Relaxed structures from a DFT study of a Si dangling bond (backed by two O and one Si) near the interface of SiO2 on Si(110)

They can include metastable forms and reference structures, such as a clean host or a free molecule. Learned potentials proposed many of the starting structures, and made any amorphous part.

A reaction's end (H8O74Si152), relaxed in r2SCAN:
234
Lattice="10.8886 0 0 0 11.5491 0 -0.1241 0.8352 31.0585" pbc="T T T"
Si 1.519 4.088 0.537
Si 1.507 0.312 0.611
Si 7.927 2.15 0.631
Si 7.958 6.076 0.643
Si 2.862 6.037 0.685
Si 1.439 7.893 0.658
Si 2.728 9.862 0.7
Si 6.627 0.202 0.833
Si 2.908 2.196 0.77
Si 6.674 4.125 0.849
Si 8.072 9.922 0.804
Si 6.688 8.031 0.854
Si 9.505 2.191 2.433
Si 0.029 4.108 2.434
Si 9.522 6.034 2.447
Si 0.015 0.29 2.488
Si -0.003 7.953 2.54
Si 9.543 9.901 2.619
Si 4.071 6.036 2.699
Si 3.994 9.878 2.69
Si 5.348 0.242 2.763
Si 4.056 2.201 2.789
Si 5.401 4.114 2.782
Si 5.384 7.989 2.772
Si 8.186 2.188 4.448
Si 1.296 0.275 4.501
Si 1.29 4.12 4.471
Si 8.191 6.036 4.454
Si 1.299 7.958 4.523
Si 6.82 0.263 4.574
Si 2.638 2.199 4.616
Si 6.839 4.115 4.594
Si 2.655 6.038 4.556
Si 6.831 7.964 4.596
Si 2.638 9.89 4.576
Si 8.184 9.893 4.554
Si 10.858 0.268 6.45
Si 9.502 2.189 6.414
Si 10.852 4.12 6.421
Si 9.499 6.044 6.424
Si 5.427 0.269 6.475
Si 4.06 2.196 6.49
Si 5.435 4.116 6.485
Si 4.061 6.036 6.457
Si 5.428 7.963 6.488
Si 10.858 7.962 6.465
Si 4.058 9.891 6.466
Si 9.509 9.89 6.487
Si 8.138 2.192 8.348
Si 1.34 4.118 8.348
Si 1.348 0.267 8.372
Si 6.777 0.267 8.399
Si 2.704 2.195 8.404
Si 6.78 4.117 8.406
Si 2.708 6.04 8.382
Si 8.135 6.045 8.355
Si 1.349 7.964 8.382
Si 6.773 7.967 8.417
Si 2.71 9.89 8.4
Si 8.135 9.89 8.397
Si 4.059 2.193 10.326
Si 9.508 2.19 10.269
Si -0.025 4.121 10.271
Si 5.421 4.118 10.327
Si 4.063 6.043 10.31
Si 9.505 6.048 10.273
Si -0.012 7.967 10.311
Si 5.423 7.969 10.348
Si 4.061 9.89 10.337
Si 9.513 9.888 10.306
Si -0.019 11.814 10.296
Si 5.419 11.815 10.321
Si 2.683 2.192 12.233
Si 8.145 2.188 12.194
Si 1.335 4.126 12.198
Si 6.792 4.12 12.237
Si 2.703 6.047 12.226
Si 8.15 6.049 12.202
Si 8.162 9.889 12.233
Si 1.334 11.808 12.232
Si 6.792 11.804 12.229
Si 1.339 7.97 12.253
Si 6.789 7.978 12.275
Si 2.703 9.893 12.268
Si 4.074 2.176 14.126
Si 9.527 2.186 14.094
Si -0.022 4.118 14.118
Si 4.088 6.063 14.132
Si 9.506 6.056 14.12
Si 5.423 11.815 14.144
Si 5.415 4.107 14.151
Si -0.013 7.97 14.19
Si 5.423 7.989 14.212
Si 4.042 9.897 14.222
Si 9.505 9.884 14.169
Si -0.017 11.809 14.162
Si 1.463 4.098 15.946
Si 8.214 2.194 16.023
Si 8.082 6.046 15.989
Si 2.718 6.06 16.026
Si 2.777 2.158 16.069
Si 6.792 4.089 16.055
Si 8.088 9.901 16.055
Si 1.327 11.843 16.105
Si 6.792 11.848 16.051
Si 1.304 7.963 16.16
Si 6.713 7.984 16.198
Si 2.674 9.893 16.177
Si 0.175 4.176 17.842
Si 9.514 5.935 17.807
Si 9.631 2.321 17.925
Si 4.13 2.177 18.012
Si 5.466 4.105 18.011
Si 4.038 5.975 17.96
Si 10.691 7.956 18.013
Si 9.429 9.953 17.958
Si -0.044 11.819 18.042
Si 5.472 11.795 17.995
Si 5.282 7.935 18.161
Si 4.001 9.982 18.16
O 8.596 2.76 19.139
O 8.598 5.516 19.126
H 3.23 2.182 19.206
O 1.021 4.289 19.272
O 3.108 5.918 19.317
O 8.538 10.072 19.349
O 6.44 11.701 19.328
O 6.376 4.134 19.398
O 0.874 11.631 19.4
O 6.068 7.655 19.605
O 3.161 10.329 19.551
Si 7.963 4.142 19.709
Si 1.902 5.301 20.184
Si 0.281 7.921 20.307
Si 1.782 10.676 20.348
Si 7.439 10.833 20.252
O 1.01 6.526 20.737
O 1.093 9.265 20.701
H 9.829 7.955 20.914
Si 6.089 8.183 21.127
O 6.664 9.695 21.104
O 8.307 4.138 21.266
O 8.104 11.872 21.297
O 2.482 4.509 21.459
O 1.948 11.453 21.748
O 4.609 8.249 21.8
O 6.944 7.191 22.109
O 4.947 3.985 22.345
O 3.099 2.098 22.365
Si 3.353 3.686 22.514
Si 8.727 4.598 22.732
Si 7.707 0.837 22.778
O 6.612 2.017 22.75
O 9.17 6.172 22.825
Si 2.089 0.977 22.948
O 0.536 7.845 23.146
H 0.005 7.043 23.235
O 9.98 3.741 23.256
Si 8.056 7.274 23.299
H 1.444 7.558 23.284
O 0.715 1.698 23.424
Si 6.079 3.408 23.364
Si 4.431 8.364 23.408
O 9.033 1.3 23.548
O 8.382 8.862 23.454
O 7.363 4.373 23.593
O 7.019 11.181 23.574
O 3.167 9.279 23.779
Si 10.219 2.299 23.967
O 2.936 4.06 24.046
O 4.097 6.88 23.997
O 5.797 8.953 24.057
H 0.477 9.262 24.173
Si 7.217 9.731 24.211
O 2.702 11.79 24.258
O 0.78 10.034 24.695
O 5.339 3.251 24.806
Si 2.364 10.286 24.782
O 7.793 6.837 24.854
Si 3.901 3.793 25.334
Si 3.61 6.692 25.54
O 10.13 2.532 25.575
O 2.001 6.917 25.627
O 7.589 9.94 25.768
O 10.271 7.11 25.916
O 9.03 4.86 26.122
O 4.032 5.228 26.084
Si 8.787 6.458 26.086
H 6.65 0.712 26.301
O 3.26 2.684 26.299
O 2.88 10.06 26.308
O 4.35 7.85 26.371
Si 9.457 3.427 26.745
Si 0.796 7.03 26.703
Si 6.767 10.894 26.806
O 5.319 10.253 27.016
Si 4.061 9.278 27.084
O 8.13 2.773 27.417
O 8.121 7.034 27.436
O 1.371 1.303 27.567
Si 2.648 2.276 27.725
O 0.883 5.764 27.683
O 1.016 8.307 27.653
O 10.473 3.59 27.997
O 7.488 10.884 28.251
O 9.872 12.025 28.354
O 2.176 3.624 28.496
O 9.692 9.42 28.5
O 3.736 1.475 28.621
Si 0.795 4.462 28.608
O 3.831 8.874 28.639
O 7.378 4.938 28.709
Si 0.551 12.116 28.746
Si 7.45 3.339 28.776
Si 7.403 6.537 28.789
Si 0.37 9.173 28.836
O 5.925 2.828 28.856
O 5.892 7.121 28.864
O 1.124 10.607 28.913
Si 8.944 10.803 28.892
Si 4.747 7.976 29.635
Si 4.8 2.045 29.695
O 8.302 2.899 30.097
O 8.284 6.974 30.09
O 0.688 1.328 30.172
O 0.555 4.856 30.159
O 0.496 8.49 30.294
O 3.759 6.973 30.439
O 8.87 10.877 30.501
O 5.521 0.879 30.551
O 5.509 8.981 30.644
H 3.546 10.7 30.617
O 4.003 3.027 30.705
H 5.592 5.02 30.775

A reaction's end (H8O74Si152), relaxed in r2SCAN:
234
Lattice="10.8886 0 0 0 11.5491 0 -0.1241 0.8352 31.0585" pbc="T T T"
Si 1.515 4.091 0.538
Si 1.501 0.309 0.611
Si 7.925 2.149 0.625
Si 7.96 6.073 0.644
Si 2.86 6.036 0.688
Si 1.434 7.891 0.662
Si 2.725 9.861 0.695
Si 6.624 0.202 0.83
Si 2.902 2.196 0.765
Si 6.674 4.124 0.847
Si 8.07 9.922 0.813
Si 6.691 8.028 0.861
Si 9.506 2.19 2.426
Si 0.03 4.107 2.435
Si 9.525 6.033 2.446
Si 0.017 0.29 2.489
Si -0.001 7.952 2.544
Si 9.546 9.901 2.621
Si 4.073 6.035 2.698
Si 3.996 9.876 2.683
Si 5.347 0.242 2.76
Si 4.054 2.2 2.783
Si 5.401 4.112 2.778
Si 5.386 7.988 2.776
Si 8.192 2.187 4.441
Si 1.302 0.274 4.498
Si 1.296 4.119 4.468
Si 8.196 6.035 4.451
Si 1.306 7.958 4.521
Si 6.825 0.263 4.567
Si 2.643 2.198 4.612
Si 6.844 4.113 4.587
Si 2.66 6.037 4.554
Si 6.837 7.963 4.595
Si 2.644 9.89 4.571
Si 8.188 9.893 4.554
Si -0.022 0.267 6.445
Si 9.511 2.188 6.406
Si 10.86 4.119 6.417
Si 4.071 6.035 6.45
Si 9.508 6.043 6.419
Si 5.436 0.269 6.47
Si 4.071 2.196 6.482
Si 5.445 4.116 6.478
Si -0.022 7.962 6.46
Si 5.437 7.962 6.486
Si 4.069 9.891 6.458
Si 9.518 9.89 6.483
Si 8.152 2.191 8.34
Si 1.354 4.117 8.341
Si 1.362 0.266 8.362
Si 6.79 0.267 8.391
Si 2.717 2.194 8.395
Si 6.794 4.116 8.395
Si 2.721 6.039 8.374
Si 8.148 6.045 8.351
Si 1.363 7.963 8.371
Si 6.787 7.966 8.414
Si 2.724 9.889 8.391
Si 8.148 9.89 8.393
Si 4.075 2.192 10.314
Si 9.527 2.189 10.256
Si -0.008 4.121 10.264
Si 5.438 4.117 10.313
Si 4.08 6.043 10.298
Si 9.524 6.048 10.267
Si 0.006 7.966 10.298
Si 5.44 7.968 10.345
Si 4.078 9.889 10.325
Si 9.531 9.886 10.298
Si -0.001 11.812 10.286
Si 5.435 11.815 10.312
Si 2.702 2.191 12.22
Si 8.166 2.186 12.178
Si 1.353 4.126 12.191
Si 6.819 4.12 12.214
Si 2.722 6.046 12.213
Si 8.174 6.05 12.198
Si 1.36 7.97 12.235
Si 8.184 9.887 12.225
Si 1.354 11.806 12.219
Si 6.817 11.802 12.214
Si 6.811 7.976 12.271
Si 2.724 9.892 12.255
Si 4.112 2.177 14.099
Si 9.547 2.181 14.078
Si -0.008 4.115 14.109
Si 5.447 4.108 14.123
Si 4.116 6.06 14.112
Si 9.524 6.057 14.122
Si 0.003 11.806 14.147
Si 5.456 11.814 14.13
Si 0.009 7.971 14.169
Si 5.448 7.987 14.21
Si 4.074 9.899 14.201
Si 9.522 9.881 14.164
Si 1.489 4.084 15.924
Si 2.819 2.161 16.036
Si 8.241 2.187 16.009
Si 6.828 4.085 16.02
Si 2.734 6.045 15.992
Si 8.099 6.054 15.995
Si 6.816 11.844 16.045
Si 1.351 7.967 16.117
Si 2.707 9.902 16.147
Si 8.108 9.893 16.056
Si 1.374 11.853 16.069
Si 6.714 7.983 16.215
Si 0.205 4.164 17.82
Si 9.565 5.921 17.79
Si 9.667 2.308 17.905
Si 4.048 5.937 17.919
Si 10.741 7.963 17.949
Si 9.487 9.991 17.933
Si 4.156 2.182 17.988
Si 5.509 4.097 17.964
Si 0.021 11.835 18.001
Si 5.489 11.797 17.987
Si 4.004 9.995 18.145
Si 5.218 7.925 18.167
H 7.931 7.861 18.554
O 8.645 2.706 19.146
O 8.722 5.444 19.145
H 3.249 2.206 19.175
H 8.247 7.862 19.225
O 6.436 4.131 19.337
O 0.995 4.312 19.278
O 3.154 5.821 19.293
O 8.647 10.258 19.33
O 6.438 11.713 19.33
O 0.903 11.651 19.384
O 3.173 10.344 19.541
Si 8.011 4.095 19.697
O 5.838 7.596 19.675
Si 1.925 5.291 20.179
Si 0.367 7.928 20.211
Si 7.471 10.865 20.239
Si 1.796 10.691 20.34
O 1.12 6.579 20.725
O 1.102 9.28 20.692
O 9.777 7.911 20.896
O 6.719 9.659 21.015
Si 6.022 8.208 21.149
O 8.267 4.091 21.272
H 9.579 7.054 21.303
O 8.067 11.895 21.33
O 2.45 4.48 21.46
O 1.948 11.453 21.75
O 4.57 8.376 21.857
O 6.86 7.211 22.145
O 3.073 2.09 22.404
O 4.908 3.983 22.362
Si 3.316 3.681 22.534
Si 8.674 4.574 22.736
Si 7.656 0.833 22.811
O 6.549 2.002 22.789
O 9.084 6.159 22.787
Si 2.046 0.972 22.957
O 9.932 3.736 23.272
Si 7.995 7.267 23.316
O 0.656 1.683 23.394
Si 6.031 3.402 23.388
Si 4.389 8.394 23.462
O 8.338 8.848 23.506
O 8.969 1.302 23.602
O 7.32 4.358 23.607
O 6.969 11.161 23.582
O 3.122 9.29 23.856
Si 10.178 2.292 23.977
O 4.087 6.89 24.013
O 2.892 4.066 24.06
O 5.757 8.959 24.134
Si 7.179 9.729 24.253
O 2.618 11.794 24.291
H 0.292 9.248 24.683
O 0.713 10.109 24.716
O 5.295 3.266 24.833
Si 2.314 10.296 24.833
O 7.764 6.8 24.866
Si 3.852 3.804 25.35
Si 3.563 6.702 25.54
O 10.132 2.528 25.587
O 1.955 6.942 25.62
O 7.575 9.969 25.8
O 10.248 7.15 25.905
O 9.058 4.866 26.138
O 3.968 5.239 26.101
Si 8.778 6.457 26.088
H 6.609 0.729 26.342
O 3.22 2.685 26.309
O 4.293 7.854 26.394
O 2.821 10.066 26.361
Si 0.766 7.019 26.709
Si 9.454 3.422 26.754
Si 6.731 10.907 26.835
O 5.282 10.258 27.016
Si 4.023 9.282 27.108
O 8.112 2.78 27.406
O 8.118 7.033 27.44
O 1.351 1.293 27.58
Si 2.624 2.269 27.738
O 0.843 5.737 27.662
O 0.982 8.286 27.674
O 10.454 3.565 28.022
O 7.452 10.884 28.282
O 9.847 12.018 28.354
O 2.155 3.616 28.515
O 9.661 9.414 28.504
O 3.72 1.47 28.626
Si 0.774 4.452 28.617
O 7.358 4.939 28.706
O 3.817 8.884 28.666
O 5.911 2.825 28.846
Si 7.434 3.34 28.769
Si 7.394 6.538 28.79
Si 0.524 12.107 28.754
O 5.887 7.133 28.863
Si 0.337 9.163 28.851
O 1.092 10.597 28.921
Si 8.918 10.799 28.901
Si 4.743 7.978 29.646
Si 4.79 2.043 29.694
O 8.288 2.899 30.087
O 8.28 6.97 30.09
O 0.662 1.319 30.18
O 0.543 4.871 30.162
O 0.467 8.485 30.311
O 3.761 6.965 30.444
O 5.516 0.879 30.549
O 8.868 10.875 30.51
H 3.539 10.701 30.61
O 3.999 3.028 30.703
O 5.507 8.98 30.655
H 5.593 5.021 30.772

A reaction's end (H8O74Si152), relaxed in r2SCAN:
234
Lattice="10.8886 0 0 0 11.5491 0 -0.1241 0.8352 31.0585" pbc="T T T"
Si 1.518 4.094 0.538
Si 1.503 0.316 0.618
Si 7.927 2.156 0.626
Si 7.961 6.081 0.639
Si 2.866 6.041 0.681
Si 1.44 7.894 0.657
Si 2.725 9.867 0.701
Si 6.623 0.209 0.828
Si 2.906 2.201 0.77
Si 6.674 4.131 0.845
Si 8.068 9.929 0.807
Si 6.69 8.035 0.858
Si 9.503 2.197 2.431
Si 0.029 4.113 2.435
Si 9.521 6.038 2.447
Si 0.014 0.296 2.493
Si -0.004 7.956 2.539
Si 9.543 9.907 2.619
Si 4.072 6.039 2.697
Si 3.994 9.881 2.69
Si 5.347 0.246 2.761
Si 4.055 2.205 2.788
Si 5.403 4.118 2.78
Si 5.384 7.992 2.774
Si 8.186 2.192 4.449
Si 1.296 0.279 4.505
Si 1.29 4.124 4.472
Si 8.191 6.04 4.456
Si 1.299 7.962 4.524
Si 6.819 0.267 4.574
Si 2.639 2.203 4.617
Si 6.838 4.119 4.595
Si 2.656 6.041 4.556
Si 6.83 7.968 4.598
Si 2.638 9.894 4.578
Si 8.184 9.896 4.556
Si 9.502 2.192 6.416
Si 10.852 4.123 6.423
Si 9.5 6.048 6.427
Si 5.427 0.272 6.478
Si 10.858 0.272 6.454
Si 4.061 2.2 6.492
Si 5.436 4.12 6.488
Si 4.06 6.04 6.458
Si 5.428 7.967 6.491
Si 10.859 7.965 6.468
Si 4.058 9.894 6.469
Si 9.51 9.894 6.49
Si 1.348 0.27 8.376
Si 6.777 0.269 8.403
Si 2.705 2.198 8.407
Si 8.139 2.195 8.352
Si 1.34 4.12 8.35
Si 6.781 4.12 8.41
Si 2.708 6.043 8.385
Si 8.137 6.049 8.36
Si 1.348 7.967 8.389
Si 6.774 7.97 8.421
Si 2.71 9.893 8.405
Si 8.137 9.893 8.402
Si 4.061 2.195 10.33
Si 9.508 2.192 10.274
Si -0.024 4.123 10.274
Si 5.422 4.121 10.331
Si 4.063 6.046 10.315
Si 9.506 6.05 10.281
Si -0.011 7.969 10.321
Si 4.06 9.892 10.342
Si 9.514 9.89 10.313
Si -0.017 11.816 10.301
Si 5.42 11.817 10.326
Si 5.424 7.971 10.351
Si 2.688 2.193 12.239
Si 8.144 2.19 12.199
Si 1.337 4.128 12.2
Si 6.792 4.124 12.243
Si 2.703 6.051 12.232
Si 8.152 6.052 12.212
Si 8.164 9.89 12.24
Si 1.336 11.811 12.237
Si 6.793 11.804 12.236
Si 1.338 7.972 12.268
Si 6.79 7.979 12.277
Si 2.704 9.893 12.275
Si 4.082 2.178 14.133
Si 9.525 2.188 14.099
Si -0.024 4.121 14.115
Si 4.085 6.068 14.142
Si 9.507 6.06 14.132
Si 5.417 4.115 14.159
Si -0.008 7.971 14.216
Si 5.428 7.989 14.216
Si 4.041 9.895 14.231
Si 9.506 9.882 14.177
Si -0.019 11.809 14.165
Si 5.426 11.81 14.154
Si 1.462 4.101 15.937
Si 8.204 2.196 16.025
Si 8.105 6.05 16.018
Si 2.706 6.071 16.032
Si 2.773 2.16 16.068
Si 6.795 4.101 16.063
Si 8.11 9.896 16.077
Si 1.329 11.842 16.104
Si 6.801 11.839 16.06
Si 1.276 7.962 16.213
Si 6.726 7.983 16.197
Si 2.664 9.883 16.181
Si 0.175 4.167 17.832
Si 9.544 5.961 17.846
Si 9.626 2.319 17.917
Si 4.128 2.177 18.01
Si 5.457 4.111 18.013
Si 4.024 5.982 17.966
Si 9.461 9.926 17.982
Si -0.044 11.822 18.038
Si 5.469 11.795 17.997
Si 5.285 7.936 18.15
Si 10.748 7.953 18.152
Si 3.998 9.979 18.157
O 8.599 2.756 19.144
O 8.605 5.51 19.143
H 3.236 2.175 19.208
O 1.067 4.217 19.239
O 3.082 5.945 19.319
O 6.427 11.705 19.34
O 6.374 4.132 19.396
O 8.541 10.089 19.354
O 0.893 11.676 19.392
O 6.093 7.661 19.587
O 3.154 10.316 19.552
Si 7.96 4.137 19.707
Si 1.892 5.264 20.162
Si 7.439 10.84 20.249
Si 1.779 10.699 20.333
Si 0.271 7.906 20.564
O 0.921 6.413 20.718
O 1.048 9.325 20.714
H 9.719 7.957 20.869
Si 6.112 8.18 21.107
O 6.674 9.697 21.109
O 8.279 4.125 21.273
O 8.1 11.879 21.303
O 2.507 4.481 21.43
O 1.962 11.473 21.741
O 4.632 8.223 21.784
O 6.973 7.191 22.09
O 3.127 2.099 22.39
O 4.966 3.989 22.355
Si 3.371 3.694 22.509
O 0.569 7.858 22.641
Si 8.724 4.59 22.727
Si 7.708 0.828 22.786
O 6.619 2.012 22.787
O 9.186 6.156 22.829
Si 2.096 0.989 22.939
H 0.156 7.097 23.068
O 9.977 3.723 23.239
H 0.487 8.627 23.235
Si 8.077 7.267 23.284
O 0.717 1.689 23.431
Si 6.088 3.41 23.382
Si 4.454 8.336 23.387
O 8.416 8.857 23.454
O 9.044 1.266 23.566
O 7.375 4.369 23.614
O 7.02 11.164 23.574
O 3.234 9.309 23.76
Si 10.216 2.294 23.962
O 2.94 4.073 24.037
O 4.111 6.867 23.995
O 5.826 8.915 24.046
Si 7.229 9.711 24.198
O 2.676 11.788 24.263
O 0.851 9.862 24.564
O 5.338 3.259 24.821
O 7.794 6.84 24.842
Si 2.426 10.272 24.763
H 0.199 10.102 25.225
Si 3.892 3.797 25.331
Si 3.594 6.686 25.525
O 10.128 2.529 25.572
O 1.987 6.917 25.614
O 7.616 9.934 25.756
O 10.269 7.134 25.883
O 9.049 4.87 26.114
O 4.01 5.228 26.091
Si 8.788 6.465 26.071
H 6.67 0.707 26.283
O 3.24 2.681 26.284
O 2.862 10.051 26.307
O 4.331 7.844 26.365
Si 9.456 3.433 26.74
Si 0.788 7.035 26.688
Si 6.774 10.887 26.785
O 5.317 10.251 26.958
Si 4.064 9.272 27.075
O 8.126 2.785 27.407
O 8.132 7.038 27.427
O 1.361 1.308 27.571
O 0.996 8.332 27.62
Si 2.638 2.285 27.718
O 0.852 5.785 27.688
O 10.471 3.592 27.993
O 7.479 10.87 28.239
O 9.864 12.021 28.343
O 2.169 3.641 28.478
O 9.688 9.424 28.489
O 3.729 1.487 28.613
Si 0.786 4.473 28.606
O 3.846 8.893 28.634
O 7.375 4.947 28.698
O 5.919 2.838 28.845
Si 7.444 3.348 28.769
Si 7.408 6.546 28.781
Si 0.366 9.174 28.835
Si 0.54 12.123 28.754
O 5.898 7.137 28.852
O 1.115 10.612 28.903
Si 8.932 10.802 28.892
Si 4.754 7.985 29.634
Si 4.795 2.055 29.689
O 8.296 2.906 30.087
O 8.287 6.981 30.084
O 0.672 1.329 30.179
O 0.553 4.861 30.157
O 0.503 8.485 30.284
O 3.758 6.983 30.427
O 5.519 0.889 30.542
O 8.861 10.878 30.496
O 5.513 8.988 30.643
H 3.539 10.708 30.614
O 3.996 3.035 30.697
H 5.592 5.027 30.77

A reaction's end (H8O74Si152), relaxed in r2SCAN:
234
Lattice="10.8886 0 0 0 11.5491 0 -0.1241 0.8352 31.0585" pbc="T T T"
Si 1.52 4.095 0.533
Si 1.5 0.313 0.61
Si 7.928 2.155 0.617
Si 7.965 6.079 0.628
Si 2.865 6.043 0.681
Si 1.436 7.896 0.674
Si 2.725 9.866 0.699
Si 6.63 0.206 0.828
Si 2.906 2.198 0.76
Si 6.676 4.131 0.84
Si 8.073 9.923 0.811
Si 6.693 8.031 0.86
Si 9.506 2.197 2.424
Si 0.033 4.112 2.432
Si 9.524 6.037 2.441
Si 0.017 0.296 2.491
Si -0.001 7.956 2.553
Si 9.548 9.906 2.621
Si 4.074 6.038 2.696
Si 3.998 9.88 2.686
Si 5.35 0.247 2.758
Si 4.056 2.204 2.78
Si 5.405 4.117 2.775
Si 5.387 7.99 2.775
Si 8.19 2.192 4.441
Si 8.194 6.039 4.449
Si 1.302 0.279 4.501
Si 1.294 4.123 4.469
Si 1.305 7.961 4.531
Si 6.823 0.268 4.569
Si 2.644 2.203 4.611
Si 6.842 4.118 4.589
Si 2.66 6.04 4.555
Si 6.835 7.967 4.596
Si 2.644 9.894 4.574
Si 8.187 9.897 4.554
Si -0.025 0.272 6.448
Si 9.507 2.193 6.409
Si 10.857 4.123 6.418
Si 9.504 6.048 6.42
Si 5.433 0.273 6.472
Si 4.066 2.201 6.484
Si 5.442 4.121 6.483
Si 4.066 6.04 6.455
Si -0.025 7.966 6.471
Si 5.433 7.967 6.488
Si 4.064 9.895 6.464
Si 9.515 9.895 6.485
Si 8.146 2.196 8.344
Si 1.346 4.122 8.345
Si 1.354 0.271 8.368
Si 6.784 0.271 8.395
Si 2.711 2.199 8.397
Si 6.788 4.122 8.403
Si 2.714 6.044 8.381
Si 8.143 6.05 8.353
Si 1.355 7.968 8.389
Si 6.781 7.971 8.416
Si 2.716 9.894 8.399
Si 8.143 9.894 8.396
Si 4.068 2.197 10.317
Si 9.515 2.194 10.265
Si -0.017 4.126 10.27
Si 5.429 4.123 10.322
Si 4.072 6.049 10.308
Si 9.515 6.053 10.272
Si -0.002 7.971 10.322
Si 5.431 7.973 10.347
Si 4.068 9.893 10.334
Si 9.521 9.89 10.305
Si -0.011 11.817 10.293
Si 5.426 11.819 10.316
Si 2.694 2.197 12.222
Si 8.149 2.193 12.188
Si 1.348 4.135 12.194
Si 6.801 4.129 12.232
Si 2.716 6.054 12.226
Si 8.16 6.056 12.2
Si 8.17 9.89 12.23
Si 1.346 11.812 12.226
Si 6.8 11.806 12.224
Si 1.351 7.975 12.269
Si 6.794 7.98 12.275
Si 2.716 9.896 12.269
Si 4.094 2.183 14.107
Si 9.543 2.197 14.077
Si -0.015 4.128 14.107
Si 5.429 4.116 14.148
Si 4.09 6.068 14.141
Si 9.514 6.065 14.12
Si -0.013 11.812 14.15
Si 5.438 11.818 14.142
Si 0 7.975 14.215
Si 5.434 7.988 14.219
Si 4.054 9.897 14.225
Si 9.514 9.883 14.164
Si 1.459 4.093 15.939
Si 2.782 2.164 16.032
Si 8.254 2.212 16.013
Si 2.701 6.058 16.028
Si 8.097 6.057 15.993
Si 8.1 9.899 16.047
Si 6.844 11.872 16.025
Si 6.81 4.098 16.05
Si 1.35 11.846 16.075
Si 1.29 7.967 16.217
Si 6.718 7.987 16.212
Si 2.679 9.895 16.177
Si 9.526 5.894 17.815
Si 9.66 2.285 17.932
Si 0.19 4.152 17.851
Si 9.438 9.977 17.949
Si 5.52 11.849 17.944
Si 4.124 2.185 17.966
Si 5.462 4.102 17.991
Si 4.019 5.97 17.954
Si 0.008 11.797 18.015
Si 10.653 7.949 18.092
Si 4.065 10.045 18.11
Si 5.233 7.944 18.151
O 8.599 5.383 19.09
H 3.237 2.169 19.168
O 8.603 2.657 19.151
O 1.015 4.29 19.288
O 3.096 5.912 19.317
O 8.562 10.242 19.325
O 6.413 11.78 19.33
O 6.365 4.05 19.379
O 0.908 11.548 19.378
O 3.344 10.555 19.523
H 8.126 7.472 19.568
O 5.9 7.618 19.634
Si 7.949 4.036 19.707
H 8.525 7.993 19.906
Si 1.902 5.296 20.203
Si 7.412 10.899 20.238
Si 1.934 10.704 20.31
Si 0.446 7.979 20.35
O 1.501 9.177 20.586
O 1.019 6.523 20.776
O 6.652 9.703 21.02
Si 6.053 8.203 21.126
O 8.246 4.057 21.27
O 8.058 11.889 21.338
O 10.089 8.301 21.36
O 2.482 4.485 21.46
O 1.946 11.45 21.737
O 4.594 8.292 21.834
H 10.077 9.174 21.762
O 6.934 7.231 22.099
O 3.08 2.087 22.398
O 4.928 3.974 22.375
Si 3.335 3.678 22.538
Si 8.694 4.566 22.719
Si 7.658 0.82 22.829
O 6.56 1.993 22.82
O 9.142 6.122 22.765
Si 2.059 0.965 22.95
O 9.94 3.694 23.237
Si 8.101 7.273 23.242
O 0.667 1.658 23.403
Si 6.053 3.404 23.405
Si 4.424 8.348 23.439
O 8.391 8.875 23.456
O 8.989 1.258 23.61
O 7.347 4.353 23.613
O 6.971 11.143 23.591
O 3.175 9.273 23.826
Si 10.185 2.272 23.971
O 4.104 6.859 24.017
O 2.907 4.055 24.064
O 5.797 8.913 24.097
Si 7.205 9.699 24.232
O 2.634 11.765 24.269
O 0.743 10.053 24.637
O 5.312 3.273 24.85
O 7.835 6.846 24.813
H 0.317 9.209 24.809
Si 2.341 10.261 24.797
Si 3.863 3.797 25.358
Si 3.584 6.694 25.547
O 10.133 2.531 25.578
O 1.981 6.955 25.632
O 7.596 9.924 25.785
O 10.277 7.171 25.92
O 9.08 4.884 26.12
O 3.969 5.229 26.118
Si 8.8 6.477 26.06
H 6.68 0.71 26.314
O 3.225 2.674 26.31
O 2.82 10.031 26.333
O 4.331 7.845 26.389
Si 9.46 3.437 26.739
Si 0.793 7.02 26.722
Si 6.757 10.884 26.806
O 5.285 10.278 26.959
Si 4.044 9.28 27.083
O 8.116 2.799 27.393
O 8.112 7.033 27.41
O 1.352 1.285 27.583
Si 2.628 2.259 27.739
O 0.869 5.729 27.662
O 1.009 8.28 27.698
O 10.459 3.57 28.011
O 7.455 10.846 28.265
O 9.844 12.006 28.35
O 2.159 3.603 28.52
O 9.674 9.402 28.5
O 3.726 1.462 28.627
Si 0.781 4.445 28.615
O 3.844 8.906 28.647
O 7.356 4.948 28.7
O 5.915 2.825 28.838
Si 7.436 3.349 28.759
Si 7.401 6.547 28.77
Si 0.52 12.105 28.756
O 5.894 7.144 28.857
Si 0.347 9.16 28.863
O 1.095 10.597 28.931
Si 8.919 10.783 28.894
Si 4.752 7.992 29.637
Si 4.798 2.041 29.689
O 8.29 2.907 30.078
O 8.286 6.978 30.073
O 0.653 1.319 30.181
O 0.546 4.868 30.159
O 0.464 8.49 30.326
O 3.758 6.987 30.432
O 5.527 0.88 30.544
O 8.863 10.864 30.502
H 3.539 10.702 30.613
O 4.006 3.025 30.701
O 5.512 8.989 30.653
H 5.589 5.027 30.77
